Relaxed surfaces of WRe2C2 (P63/mmc)

Miller indices refer to the conventional cell with roughly a = 2.9 Å, c = 15.6 Å. A slab's termination, or an adsorbate's site, needn't be the most stable one. Unless it was free, the lattice is the bulk crystal's, which may come from another functional.

A (0001) slab with Re2 beyond the crystal's formula (4 C, 6 Re and 2 W atoms), relaxed in r2SCAN:
12
Lattice="2.8678 0 0 -1.4339 2.4836 0 0 0 32.4283" pbc="T T F"
Re 1.434 0.828 7.462
Re 0 1.656 9.494
C 1.434 0.828 10.907
W 0 1.656 12.316
C 1.434 0.828 13.78
Re 0 1.656 15.134
Re 1.434 0.828 17.294
C 0 1.656 18.648
W 1.434 0.828 20.112
C 0 1.656 21.521
Re 1.434 0.828 22.935
Re 0 1.656 24.966

A (0001) slab with C2Re4 beyond the crystal's formula (10 C, 12 Re and 4 W atoms), relaxed in r2SCAN:
26
Lattice="2.8678 0 0 0 4.9672 0 0 0 35.1851" pbc="T T F"
C 1.434 0.716 7.721
Re 0 1.676 8.705
Re 1.434 4.085 8.802
Re 1.434 0.803 10.881
Re 0 3.325 10.896
C 0 1.651 12.247
C 1.434 4.137 12.264
W 1.434 0.83 13.704
W 0 3.308 13.71
C 0 1.656 15.149
C 1.434 4.14 15.144
Re 1.434 0.827 16.526
Re 0 3.311 16.524
Re 0 1.656 18.661
Re 1.434 4.14 18.659
C 1.434 0.827 20.041
C 0 3.311 20.036
W 0 1.659 21.475
W 1.434 4.137 21.481
C 1.434 0.83 22.922
C 0 3.317 22.938
Re 0 1.642 24.289
Re 1.434 4.164 24.304
Re 1.434 0.882 26.383
Re 0 3.291 26.48
C 1.434 4.252 27.464

A (0001) slab (4 C, 4 Re and 2 W atoms), relaxed in r2SCAN:
10
Lattice="2.8678 0 0 -1.4339 2.4836 0 0 0 28.1591" pbc="T T F"
Re 0 1.656 7.426
C 1.434 0.828 8.709
W 0 1.656 10.208
C 1.434 0.828 11.615
Re 0 1.656 13.034
Re 1.434 0.828 15.126
C 0 1.656 16.544
W 1.434 0.828 17.951
C 0 1.656 19.45
Re 1.434 0.828 20.733

A (0001) slab with W beyond the crystal's formula (4 C, 4 Re and 3 W atoms), relaxed in r2SCAN:
11
Lattice="2.8678 0 0 -1.4339 2.4836 0 0 0 30.2937" pbc="T T F"
W 0 1.656 7.423
C 1.434 0.828 8.794
Re 0 1.656 10.201
Re 1.434 0.828 12.324
C 0 1.656 13.707
W 1.434 0.828 15.147
C 0 1.656 16.586
Re 1.434 0.828 17.969
Re 0 1.656 20.093
C 1.434 0.828 21.5
W 0 1.656 22.871
